Relaxed point defects in GeSc2Se4 (R-3m)

Each is one defect in a periodic cell, named by the atoms that it adds and removes. Nearby atoms may have rearranged, and its site needn't be the most stable one. Unless it was free, the lattice is the bulk crystal's, which may come from another functional.

One Se vacancy (Ge9Sc18Se35), relaxed in r2SCAN+rVV10:
62
Lattice="11.6704 0 0 -17.5056 -10.1069 0 -1.9451 -1.123 -12.6551" pbc="T T T"
Ge -15.563 -11.193 -12.558
Ge -13.648 -7.88 -12.564
Ge -5.804 -7.881 -12.558
Se -17.466 -10.084 -10.975
Se -13.655 -10.082 -10.977
Se -9.724 -10.142 -11.014
Se -7.765 -6.75 -10.981
Se -3.889 -6.785 -10.977
Se -11.687 -6.747 -10.979
Se -5.803 -3.351 -11.016
Se -1.975 -3.351 -11.014
Se 1.942 -3.349 -10.981
Sc -15.559 -8.983 -9.227
Sc -11.714 -8.967 -9.207
Sc -7.738 -8.97 -9.205
Sc -5.822 -5.663 -9.214
Sc -1.952 -5.661 -9.207
Sc -9.73 -5.618 -9.229
Sc -3.888 -2.245 -9.191
Sc 0.033 -2.216 -9.205
Sc 3.855 -2.211 -9.214
Se -13.614 -7.86 -7.855
Se -9.726 -7.879 -7.927
Se -5.834 -7.861 -7.856
Se -7.764 -4.483 -7.948
Se -3.889 -4.503 -7.907
Se -0.016 -4.484 -7.927
Se -1.937 -1.118 -7.901
Se 1.946 -1.122 -7.856
Se 5.826 -1.117 -7.907
Se -7.781 -6.648 -4.835
Se -5.912 -3.414 -4.836
Se 2.022 -3.415 -4.835
Se -13.616 -10.088 -4.719
Se -11.687 -6.747 -4.723
Se -3.874 -6.748 -4.719
Se -17.558 -10.137 -4.63
Se -9.674 -10.136 -4.636
Se -1.945 -3.309 -4.636
Sc -7.782 -8.783 -3.483
Sc -4.063 -2.346 -3.485
Sc 0.173 -2.348 -3.483
Sc -15.571 -8.99 -3.384
Sc -11.658 -8.989 -3.386
Sc -9.742 -5.625 -3.423
Sc -5.82 -5.624 -3.423
Sc -1.944 -5.602 -3.386
Sc 3.89 -2.228 -3.423
Se -9.675 -7.852 -1.675
Se -5.888 -7.851 -1.674
Se -3.923 -4.45 -1.675
Se 0.033 -4.453 -1.675
Se 1.927 -1.173 -1.674
Se 5.855 -1.172 -1.675
Se -13.614 -7.86 -1.631
Se -7.78 -4.492 -1.647
Ge -7.777 -6.744 -0.06
Ge -5.828 -3.365 -0.064
Ge 1.941 -3.363 -0.06
Ge -1.945 -2.955 -0.053
Ge -0.361 -0.209 -0.052
Ge 8.139 -0.207 -0.053
